Relaxed structures from a DFT study of atomic H adsorbed on Al-terminated θ-CuAl2(001) precovered with 4.1 C2H5 per nm²

They can include metastable forms and reference structures, such as a clean host or a free molecule. Learned potentials proposed many of the starting structures, and made any amorphous part.

A slab (Al64C12Cu24H31), relaxed in rev-vdW-DF2 with the first 48 atoms held:
131
Lattice="12.0884 0 0 0 12.0884 0 0 0 25" pbc="T T F"
Al 3.979 0.957 6
Al 10.023 0.957 6
Al 0.957 2.065 6
Al 7.001 2.065 6
Al 5.088 3.979 6
Al 11.132 3.979 6
Al 2.065 5.088 6
Al 8.11 5.088 6
Al 3.979 7.001 6
Al 10.023 7.001 6
Al 0.957 8.11 6
Al 7.001 8.11 6
Al 5.088 10.023 6
Al 11.132 10.023 6
Al 2.065 11.132 6
Al 8.11 11.132 6
Cu 0 0 7.218
Cu 6.044 0 7.218
Cu 3.022 3.022 7.218
Cu 9.066 3.022 7.218
Cu 0 6.044 7.218
Cu 6.044 6.044 7.218
Cu 3.022 9.066 7.218
Cu 9.066 9.066 7.218
Al 2.065 0.957 8.435
Al 8.11 0.957 8.435
Al 5.088 2.065 8.435
Al 11.132 2.065 8.435
Al 0.957 3.979 8.435
Al 7.001 3.979 8.435
Al 3.979 5.088 8.435
Al 10.023 5.088 8.435
Al 2.065 7.001 8.435
Al 8.11 7.001 8.435
Al 5.088 8.11 8.435
Al 11.132 8.11 8.435
Al 0.957 10.023 8.435
Al 7.001 10.023 8.435
Al 3.979 11.132 8.435
Al 10.023 11.132 8.435
Cu 0 0 9.653
Cu 6.044 0 9.653
Cu 3.022 3.022 9.653
Cu 9.066 3.022 9.653
Cu 0 6.044 9.653
Cu 6.044 6.044 9.653
Cu 3.022 9.066 9.653
Cu 9.066 9.066 9.653
Al 0.924 8.159 10.743
Al 10.006 0.968 10.798
Al 5.107 3.937 10.781
Al 11.146 3.974 10.79
Al 8.094 5.105 10.808
Al 10.005 7.014 10.811
Al 5.107 9.998 10.802
Al 11.118 10.06 10.828
Al 2.047 11.149 10.845
Al 8.089 11.145 10.805
Al 3.98 0.988 10.866
Al 7.019 2.025 10.857
Al 0.973 2.06 10.852
Al 2.051 5.075 10.862
Al 3.993 7.03 10.87
Al 7.025 8.08 10.856
Cu 12.079 0.007 12.137
Cu 9.038 3.027 12.13
Cu 12.064 6.029 12.118
Cu 3.019 9.104 12.135
Cu 9.063 9.075 12.14
Cu 6.041 0.035 12.185
Cu 2.999 3.013 12.169
Cu 6.057 6.086 12.178
Al 11.252 2.273 13.022
Al 6.797 3.828 13.017
Al 9.829 5.27 13.011
Al 2.042 7.024 13.034
Al 11.321 8.296 13.013
Al 6.826 9.885 13.029
Al 3.817 11.29 13.012
Al 9.821 11.338 13.021
Al 3.942 5.121 13.058
Al 1.846 1.134 13.456
Al 7.919 1.187 13.572
Al 4.85 1.881 13.593
Al 1.116 4.192 13.576
Al 7.933 7.232 13.556
Al 4.865 7.95 13.569
Al 1.136 10.232 13.555
H 1.479 1.406 15.002
C 4.468 7.958 15.549
C 8.097 1.306 15.575
C 4.573 1.847 15.588
C 1.124 4.537 15.562
C 8.051 7.319 15.565
C 1.145 10.374 15.564
H 9.122 1.698 15.724
H 11.401 5.769 15.696
H 3.412 7.67 15.694
H 4.144 10.121 15.739
H 3.564 1.459 15.799
H 4.062 3.969 15.822
H 1.822 5.355 15.808
H 9.076 7.691 15.757
H 11.074 10.054 15.807
H 11.565 11.765 15.82
H 11.105 4.027 15.9
H 8.508 5.194 15.874
H 1.459 9.38 15.933
H 1.909 11.095 15.9
H 8.618 11.288 15.901
H 5.284 1.117 16.011
H 7.415 2.064 15.991
H 1.531 3.62 16.023
H 5.068 7.166 16.03
H 7.367 8.083 15.967
H 5.776 3.609 16.104
C 11.82 4.84 16.122
H 6.801 5.611 16.12
H 5.796 9.606 16.124
C 11.865 10.752 16.137
C 4.755 3.218 16.244
C 4.736 9.314 16.208
H 6.909 11.659 16.191
C 7.831 5.976 16.264
C 7.931 12.056 16.299
H 11.832 4.966 17.218
H 11.86 10.743 17.241
H 4.562 3.189 17.33
H 4.48 9.315 17.281
H 8.135 0.052 17.38
H 8.005 6.038 17.352

A slab (Al64C12Cu24H31), relaxed in rev-vdW-DF2 with the first 48 atoms held:
131
Lattice="12.0884 0 0 0 12.0884 0 0 0 25" pbc="T T F"
Al 3.979 0.957 6
Al 10.023 0.957 6
Al 0.957 2.065 6
Al 7.001 2.065 6
Al 5.088 3.979 6
Al 11.132 3.979 6
Al 2.065 5.088 6
Al 8.11 5.088 6
Al 3.979 7.001 6
Al 10.023 7.001 6
Al 0.957 8.11 6
Al 7.001 8.11 6
Al 5.088 10.023 6
Al 11.132 10.023 6
Al 2.065 11.132 6
Al 8.11 11.132 6
Cu 0 0 7.218
Cu 6.044 0 7.218
Cu 3.022 3.022 7.218
Cu 9.066 3.022 7.218
Cu 0 6.044 7.218
Cu 6.044 6.044 7.218
Cu 3.022 9.066 7.218
Cu 9.066 9.066 7.218
Al 2.065 0.957 8.435
Al 8.11 0.957 8.435
Al 5.088 2.065 8.435
Al 11.132 2.065 8.435
Al 0.957 3.979 8.435
Al 7.001 3.979 8.435
Al 3.979 5.088 8.435
Al 10.023 5.088 8.435
Al 2.065 7.001 8.435
Al 8.11 7.001 8.435
Al 5.088 8.11 8.435
Al 11.132 8.11 8.435
Al 0.957 10.023 8.435
Al 7.001 10.023 8.435
Al 3.979 11.132 8.435
Al 10.023 11.132 8.435
Cu 0 0 9.653
Cu 6.044 0 9.653
Cu 3.022 3.022 9.653
Cu 9.066 3.022 9.653
Cu 0 6.044 9.653
Cu 6.044 6.044 9.653
Cu 3.022 9.066 9.653
Cu 9.066 9.066 9.653
Al 0.91 2.118 10.746
Al 11.169 9.975 10.72
Al 9.975 0.932 10.785
Al 5.133 3.937 10.76
Al 11.056 4.036 10.846
Al 2.117 5.143 10.757
Al 0.956 8.107 10.788
Al 7.019 8.078 10.801
Al 5.112 9.991 10.755
Al 8.087 11.127 10.831
Al 4.014 0.95 10.868
Al 7.051 2.025 10.888
Al 8.11 5.096 10.904
Al 4.025 7.045 10.9
Al 9.981 6.985 10.887
Al 2.072 11.114 10.858
Cu 3.065 2.99 12.087
Cu 12.017 6.053 12.149
Cu 9.034 9.039 12.119
Cu 3.009 9.055 12.141
Cu 0.013 12.036 12.104
Cu 6.08 0.059 12.199
Cu 9.05 3.016 12.189
Cu 6.039 6.074 12.157
Al 9.983 11.152 12.913
Al 2.101 0.911 12.989
Al 11.262 2.055 12.976
Al 6.739 3.836 13.022
Al 1.052 3.973 13.027
Al 11.321 8.352 12.993
Al 6.752 9.904 12.993
Al 3.974 11.129 13.046
Al 3.939 5.059 13.077
Al 2.056 6.937 13.059
Al 7.691 7.391 13.453
Al 7.831 1.254 13.612
Al 4.826 1.909 13.602
Al 10.509 4.591 13.579
Al 4.817 7.953 13.572
Al 1.166 10.207 13.558
H 9.095 12.003 14.007
C 8.013 7.122 15.404
H 2.184 1.549 15.538
C 7.934 1.471 15.613
C 4.376 1.738 15.57
C 10.433 4.711 15.581
H 8.302 6.079 15.593
C 4.399 7.929 15.55
H 10.008 8.017 15.63
C 1.217 10.467 15.558
H 11.927 0.077 15.72
H 2.763 3.213 15.739
H 3.305 7.826 15.662
H 8.973 1.816 15.783
H 4.436 10.101 15.843
H 11.129 10.584 15.82
H 4.568 0.696 15.879
H 7.281 2.294 15.945
H 9.447 4.334 15.901
H 10.477 5.774 15.865
H 7.012 7.234 15.854
H 8.677 9.146 15.911
H 2.113 11.035 15.861
C 2.976 2.165 16.01
H 0.458 4.303 16.021
H 4.833 7.021 16.005
H 1.329 9.456 15.991
H 5.126 2.353 16.098
H 11.518 2.862 16.079
C 8.993 8.099 16.057
C 12.041 11.138 16.106
H 8.353 11.475 16.126
H 5.973 9.307 16.225
C 11.543 3.941 16.307
C 4.878 9.187 16.282
H 6.641 11.915 16.273
C 7.667 0.198 16.42
H 2.831 2.07 17.099
H 9.083 7.931 17.144
H 12.045 11.202 17.207
H 4.601 9.182 17.35
H 11.459 4.048 17.402
H 7.804 0.356 17.503

A slab (Al64C12Cu24H31), relaxed in rev-vdW-DF2 with the first 48 atoms held:
131
Lattice="12.0884 0 0 0 12.0884 0 0 0 25" pbc="T T F"
Al 3.979 0.957 6
Al 10.023 0.957 6
Al 0.957 2.065 6
Al 7.001 2.065 6
Al 5.088 3.979 6
Al 11.132 3.979 6
Al 2.065 5.088 6
Al 8.11 5.088 6
Al 3.979 7.001 6
Al 10.023 7.001 6
Al 0.957 8.11 6
Al 7.001 8.11 6
Al 5.088 10.023 6
Al 11.132 10.023 6
Al 2.065 11.132 6
Al 8.11 11.132 6
Cu 0 0 7.218
Cu 6.044 0 7.218
Cu 3.022 3.022 7.218
Cu 9.066 3.022 7.218
Cu 0 6.044 7.218
Cu 6.044 6.044 7.218
Cu 3.022 9.066 7.218
Cu 9.066 9.066 7.218
Al 2.065 0.957 8.435
Al 8.11 0.957 8.435
Al 5.088 2.065 8.435
Al 11.132 2.065 8.435
Al 0.957 3.979 8.435
Al 7.001 3.979 8.435
Al 3.979 5.088 8.435
Al 10.023 5.088 8.435
Al 2.065 7.001 8.435
Al 8.11 7.001 8.435
Al 5.088 8.11 8.435
Al 11.132 8.11 8.435
Al 0.957 10.023 8.435
Al 7.001 10.023 8.435
Al 3.979 11.132 8.435
Al 10.023 11.132 8.435
Cu 0 0 9.653
Cu 6.044 0 9.653
Cu 3.022 3.022 9.653
Cu 9.066 3.022 9.653
Cu 0 6.044 9.653
Cu 6.044 6.044 9.653
Cu 3.022 9.066 9.653
Cu 9.066 9.066 9.653
Al 9.973 0.927 10.768
Al 0.913 2.104 10.755
Al 5.124 3.952 10.8
Al 11.073 4.014 10.843
Al 2.097 5.14 10.759
Al 8.154 5.155 10.792
Al 0.922 8.135 10.763
Al 7.027 8.081 10.821
Al 5.126 9.986 10.763
Al 11.109 10.022 10.811
Al 2.069 11.116 10.846
Al 8.087 11.129 10.835
Al 4.012 0.961 10.865
Al 7.043 2.029 10.904
Al 10.015 7.02 10.88
Al 4.011 7.052 10.885
Cu 3.093 2.99 12.122
Cu 9.048 9.043 12.147
Cu 3.004 9.066 12.12
Cu 0.019 12.003 12.1
Cu 6.063 0.072 12.192
Cu 9.064 3.046 12.156
Cu 11.997 6.01 12.154
Cu 6.019 6.087 12.159
Al 6.912 3.94 12.927
Al 2.073 0.901 12.997
Al 11.18 1.947 13.034
Al 1.002 3.878 12.996
Al 3.82 5.164 13.023
Al 11.329 8.313 13.018
Al 6.79 9.947 13.031
Al 3.968 11.114 13.039
Al 9.906 11.25 13.032
Al 1.959 7.033 13.091
Al 8.06 1.059 13.498
Al 7.658 7.417 13.481
Al 4.774 1.778 13.626
Al 10.512 4.528 13.609
Al 4.807 7.992 13.558
Al 1.169 10.179 13.557
H 5.978 3.126 14.04
C 8.007 7.08 15.415
C 8.016 1.365 15.486
C 4.389 7.931 15.536
H 2.165 1.619 15.572
C 4.364 1.574 15.597
C 10.452 4.664 15.611
H 8.308 6.031 15.554
H 3.293 7.842 15.647
H 9.999 7.981 15.641
C 1.254 10.457 15.555
H 11.958 0.059 15.745
H 9.031 1.74 15.72
H 7.321 2.174 15.763
H 2.915 3.202 15.841
H 2.153 11.032 15.835
H 4.443 0.503 15.858
H 9.473 4.279 15.947
H 10.484 5.73 15.885
H 7.013 7.164 15.887
H 4.466 10.093 15.884
H 11.172 10.562 15.869
H 0.487 4.276 16.016
H 4.809 7.004 15.965
H 8.665 9.082 16.007
H 1.383 9.448 15.989
C 3.018 2.127 16.066
H 5.181 2.08 16.141
H 11.557 2.832 16.124
C 8.993 8.033 16.095
C 0 11.121 16.131
H 8.461 11.39 16.058
H 6.729 11.776 16.075
H 5.987 9.261 16.244
C 7.73 0.095 16.293
C 11.581 3.915 16.33
C 4.891 9.161 16.299
H 2.868 1.999 17.151
H 9.11 7.812 17.169
H 0.032 11.19 17.232
H 7.78 0.269 17.381
H 11.519 4.044 17.424
H 4.613 9.133 17.366

A slab (Al64C12Cu24H31), relaxed in rev-vdW-DF2 with the first 48 atoms held:
131
Lattice="12.0884 0 0 0 12.0884 0 0 0 25" pbc="T T F"
Al 3.979 0.957 6
Al 10.023 0.957 6
Al 0.957 2.065 6
Al 7.001 2.065 6
Al 5.088 3.979 6
Al 11.132 3.979 6
Al 2.065 5.088 6
Al 8.11 5.088 6
Al 3.979 7.001 6
Al 10.023 7.001 6
Al 0.957 8.11 6
Al 7.001 8.11 6
Al 5.088 10.023 6
Al 11.132 10.023 6
Al 2.065 11.132 6
Al 8.11 11.132 6
Cu 0 0 7.218
Cu 6.044 0 7.218
Cu 3.022 3.022 7.218
Cu 9.066 3.022 7.218
Cu 0 6.044 7.218
Cu 6.044 6.044 7.218
Cu 3.022 9.066 7.218
Cu 9.066 9.066 7.218
Al 2.065 0.957 8.435
Al 8.11 0.957 8.435
Al 5.088 2.065 8.435
Al 11.132 2.065 8.435
Al 0.957 3.979 8.435
Al 7.001 3.979 8.435
Al 3.979 5.088 8.435
Al 10.023 5.088 8.435
Al 2.065 7.001 8.435
Al 8.11 7.001 8.435
Al 5.088 8.11 8.435
Al 11.132 8.11 8.435
Al 0.957 10.023 8.435
Al 7.001 10.023 8.435
Al 3.979 11.132 8.435
Al 10.023 11.132 8.435
Cu 0 0 9.653
Cu 6.044 0 9.653
Cu 3.022 3.022 9.653
Cu 9.066 3.022 9.653
Cu 0 6.044 9.653
Cu 6.044 6.044 9.653
Cu 3.022 9.066 9.653
Cu 9.066 9.066 9.653
Al 9.973 0.928 10.769
Al 0.913 2.103 10.756
Al 5.124 3.952 10.8
Al 11.074 4.014 10.843
Al 2.098 5.141 10.758
Al 8.155 5.155 10.791
Al 0.922 8.135 10.763
Al 7.027 8.08 10.821
Al 5.126 9.986 10.763
Al 11.109 10.022 10.811
Al 2.069 11.117 10.846
Al 8.088 11.129 10.835
Al 4.013 0.961 10.865
Al 7.044 2.029 10.905
Al 10.015 7.02 10.88
Al 4.011 7.052 10.885
Cu 3.094 2.99 12.122
Cu 9.048 9.043 12.148
Cu 3.004 9.067 12.12
Cu 0.019 12.004 12.1
Cu 6.065 0.072 12.192
Cu 9.065 3.048 12.157
Cu 12 6.01 12.152
Cu 6.019 6.087 12.159
Al 6.913 3.942 12.927
Al 2.074 0.901 12.998
Al 11.18 1.948 13.037
Al 1.003 3.878 12.995
Al 3.821 5.163 13.023
Al 11.33 8.313 13.018
Al 6.791 9.946 13.031
Al 3.969 11.114 13.038
Al 9.907 11.25 13.032
Al 1.96 7.033 13.091
Al 8.062 1.059 13.498
Al 7.657 7.416 13.482
Al 4.777 1.779 13.625
Al 10.514 4.53 13.608
Al 4.807 7.992 13.558
Al 1.169 10.18 13.557
H 5.976 3.13 14.041
C 8 7.077 15.417
C 8.025 1.37 15.486
C 4.385 7.932 15.535
H 2.17 1.64 15.574
C 4.369 1.57 15.597
C 10.475 4.691 15.609
H 8.313 6.031 15.553
H 3.289 7.847 15.644
C 1.254 10.457 15.555
H 11.969 0.069 15.744
H 9.04 1.749 15.713
H 9.979 8.004 15.652
H 7.329 2.179 15.763
H 2.937 3.214 15.848
H 2.156 11.026 15.836
H 4.436 0.498 15.853
H 10.48 5.762 15.866
H 7.003 7.147 15.884
H 4.47 10.094 15.884
H 11.172 10.577 15.866
H 9.513 4.283 15.966
H 0.528 4.372 15.982
H 4.801 7.004 15.965
H 8.63 9.084 16.02
H 1.375 9.447 15.989
C 3.029 2.137 16.068
H 5.191 2.066 16.141
H 11.64 2.902 16.137
C 8.971 8.039 16.103
C 0.003 11.13 16.13
H 8.475 11.398 16.062
H 6.744 11.783 16.088
H 5.987 9.255 16.249
C 7.745 0.103 16.298
C 11.638 3.989 16.321
C 4.89 9.159 16.3
H 2.879 2.006 17.154
H 9.089 7.815 17.177
H 0.034 11.197 17.231
H 7.803 0.28 17.386
H 11.593 4.14 17.413
H 4.608 9.133 17.366

A slab (Al64C12Cu24H31), relaxed in rev-vdW-DF2 with the first 48 atoms held:
131
Lattice="12.0884 0 0 0 12.0884 0 0 0 25" pbc="T T F"
Al 3.979 0.957 6
Al 10.023 0.957 6
Al 0.957 2.065 6
Al 7.001 2.065 6
Al 5.088 3.979 6
Al 11.132 3.979 6
Al 2.065 5.088 6
Al 8.11 5.088 6
Al 3.979 7.001 6
Al 10.023 7.001 6
Al 0.957 8.11 6
Al 7.001 8.11 6
Al 5.088 10.023 6
Al 11.132 10.023 6
Al 2.065 11.132 6
Al 8.11 11.132 6
Cu 0 0 7.218
Cu 6.044 0 7.218
Cu 3.022 3.022 7.218
Cu 9.066 3.022 7.218
Cu 0 6.044 7.218
Cu 6.044 6.044 7.218
Cu 3.022 9.066 7.218
Cu 9.066 9.066 7.218
Al 2.065 0.957 8.435
Al 8.11 0.957 8.435
Al 5.088 2.065 8.435
Al 11.132 2.065 8.435
Al 0.957 3.979 8.435
Al 7.001 3.979 8.435
Al 3.979 5.088 8.435
Al 10.023 5.088 8.435
Al 2.065 7.001 8.435
Al 8.11 7.001 8.435
Al 5.088 8.11 8.435
Al 11.132 8.11 8.435
Al 0.957 10.023 8.435
Al 7.001 10.023 8.435
Al 3.979 11.132 8.435
Al 10.023 11.132 8.435
Cu 0 0 9.653
Cu 6.044 0 9.653
Cu 3.022 3.022 9.653
Cu 9.066 3.022 9.653
Cu 0 6.044 9.653
Cu 6.044 6.044 9.653
Cu 3.022 9.066 9.653
Cu 9.066 9.066 9.653
Al 0.926 8.158 10.745
Al 10.004 0.961 10.789
Al 5.103 3.939 10.782
Al 11.151 3.971 10.785
Al 8.094 5.106 10.817
Al 10.005 7.015 10.822
Al 5.11 9.995 10.801
Al 11.117 10.061 10.822
Al 2.046 11.149 10.839
Al 8.087 11.143 10.806
Al 3.98 0.991 10.865
Al 7.014 2.027 10.857
Al 0.973 2.058 10.851
Al 2.051 5.074 10.868
Al 3.993 7.027 10.867
Al 7.028 8.08 10.857
Cu 9.029 3.017 12.125
Cu 12.069 6.04 12.113
Cu 3.019 9.1 12.128
Cu 9.068 9.08 12.139
Cu 12.079 12.087 12.139
Cu 6.043 0.038 12.186
Cu 2.99 3.014 12.177
Cu 6.056 6.09 12.184
Al 11.234 2.255 13.007
Al 6.784 3.825 13.022
Al 9.854 5.238 13.007
Al 2.048 7.023 13.042
Al 11.329 8.316 13.012
Al 6.827 9.883 13.03
Al 3.809 11.295 12.995
Al 9.817 11.345 13.03
Al 3.947 5.114 13.071
Al 1.832 1.139 13.459
Al 7.964 7.216 13.529
Al 7.918 1.185 13.588
Al 4.843 1.875 13.596
Al 1.08 4.192 13.572
Al 4.853 7.95 13.577
Al 1.155 10.231 13.563
H 1.475 1.39 15.01
C 8.114 7.272 15.536
C 8.081 1.402 15.588
H 10.281 1.384 15.623
C 4.573 1.736 15.589
C 1.02 4.482 15.567
C 4.532 8.153 15.555
H 4.172 9.197 15.639
C 1.237 10.331 15.572
H 9.565 3.009 15.687
H 11.011 5.115 15.72
H 0.072 6.462 15.674
H 9.197 7.394 15.725
H 3.578 1.306 15.787
H 8.072 5.1 15.827
H 3.957 3.803 15.937
H 2.004 4.82 15.928
H 2.575 7.205 15.857
H 7.629 8.177 15.939
H 1.581 9.335 15.904
H 11.182 9.97 15.884
H 2.003 11.056 15.893
H 11.649 11.686 15.933
H 7.931 0.391 16.011
H 5.311 1.009 15.968
H 7.27 2.031 15.983
C 9.434 1.968 16.027
H 0.866 3.472 15.986
H 5.526 8.142 16.03
C 12.015 5.435 16.053
H 6.506 5.89 16.09
H 5.697 3.541 16.152
C 7.592 6.011 16.23
C 11.974 10.669 16.207
C 4.707 3.081 16.306
H 3.95 6.17 16.269
C 3.589 7.21 16.298
H 9.548 1.968 17.125
H 11.981 5.495 17.155
H 7.784 6.02 17.317
H 12.012 10.626 17.309
H 4.552 2.991 17.395
H 3.473 7.49 17.359

A slab (Al64C12Cu24H30), relaxed in rev-vdW-DF2 with the first 48 atoms held:
130
Lattice="12.0884 0 0 0 12.0884 0 0 0 25" pbc="T T F"
Al 3.979 0.957 6
Al 10.023 0.957 6
Al 0.957 2.065 6
Al 7.001 2.065 6
Al 5.088 3.979 6
Al 11.132 3.979 6
Al 2.065 5.088 6
Al 8.11 5.088 6
Al 3.979 7.001 6
Al 10.023 7.001 6
Al 0.957 8.11 6
Al 7.001 8.11 6
Al 5.088 10.023 6
Al 11.132 10.023 6
Al 2.065 11.132 6
Al 8.11 11.132 6
Cu 0 0 7.218
Cu 6.044 0 7.218
Cu 3.022 3.022 7.218
Cu 9.066 3.022 7.218
Cu 0 6.044 7.218
Cu 6.044 6.044 7.218
Cu 3.022 9.066 7.218
Cu 9.066 9.066 7.218
Al 2.065 0.957 8.435
Al 8.11 0.957 8.435
Al 5.088 2.065 8.435
Al 11.132 2.065 8.435
Al 0.957 3.979 8.435
Al 7.001 3.979 8.435
Al 3.979 5.088 8.435
Al 10.023 5.088 8.435
Al 2.065 7.001 8.435
Al 8.11 7.001 8.435
Al 5.088 8.11 8.435
Al 11.132 8.11 8.435
Al 0.957 10.023 8.435
Al 7.001 10.023 8.435
Al 3.979 11.132 8.435
Al 10.023 11.132 8.435
Cu 0 0 9.653
Cu 6.044 0 9.653
Cu 3.022 3.022 9.653
Cu 9.066 3.022 9.653
Cu 0 6.044 9.653
Cu 6.044 6.044 9.653
Cu 3.022 9.066 9.653
Cu 9.066 9.066 9.653
Al 9.971 0.934 10.744
Al 0.903 2.103 10.751
Al 5.126 3.944 10.767
Al 11.063 4.022 10.841
Al 2.11 5.137 10.768
Al 0.929 8.131 10.767
Al 7.033 8.076 10.816
Al 5.123 9.98 10.761
Al 11.113 10.023 10.817
Al 8.088 11.131 10.807
Al 4.001 0.95 10.857
Al 7.038 2.034 10.871
Al 8.109 5.117 10.889
Al 4.022 7.039 10.893
Al 9.995 6.999 10.886
Al 2.061 11.106 10.857
Cu 3.065 2.985 12.098
Cu 3.019 9.055 12.131
Cu 9.059 9.069 12.149
Cu 0.004 12.013 12.115
Cu 6.067 0.06 12.176
Cu 9.04 3.057 12.164
Cu 12.019 6.018 12.151
Cu 6.042 6.077 12.166
Al 2.085 0.904 12.997
Al 11.142 1.959 13.035
Al 6.754 3.815 13.009
Al 0.994 3.875 12.996
Al 11.343 8.318 13.013
Al 6.798 9.946 13.024
Al 3.98 11.128 13.042
Al 9.813 11.345 13.002
Al 3.923 5.074 13.079
Al 2.04 6.953 13.055
Al 7.686 7.421 13.469
Al 7.922 1.203 13.567
Al 4.84 1.883 13.593
Al 10.51 4.553 13.595
Al 4.827 7.968 13.564
Al 1.182 10.182 13.561
C 8.01 7.066 15.404
H 8.301 6.014 15.537
C 4.4 7.937 15.54
C 8.008 1.347 15.576
H 2.264 1.421 15.592
C 4.439 1.746 15.572
C 10.457 4.686 15.597
H 3.304 7.854 15.645
C 1.255 10.43 15.562
H 2.742 3.124 15.732
H 9.998 7.972 15.652
H 11.971 0.04 15.765
H 9.025 1.739 15.772
H 4.708 0.73 15.912
H 9.487 4.283 15.937
H 10.473 5.752 15.872
H 7.01 7.152 15.862
H 4.491 10.105 15.851
H 11.171 10.548 15.852
H 2.157 10.99 15.861
C 3.024 2.1 16.029
H 7.307 2.109 15.951
H 0.501 4.342 15.996
H 4.814 7.016 15.988
H 8.658 9.058 16.036
H 1.37 9.412 15.981
H 8.537 11.35 15.962
H 5.159 2.428 16.059
H 11.602 2.875 16.102
C 8.99 8.009 16.104
C 0 11.095 16.135
H 6.803 11.689 16.126
H 5.999 9.265 16.247
C 7.808 0.017 16.305
C 11.603 3.958 16.31
C 4.902 9.176 16.288
H 2.906 2.031 17.124
H 9.106 7.768 17.174
H 0.02 11.144 17.237
H 7.932 0.114 17.397
H 11.541 4.082 17.405
H 4.609 9.17 17.352
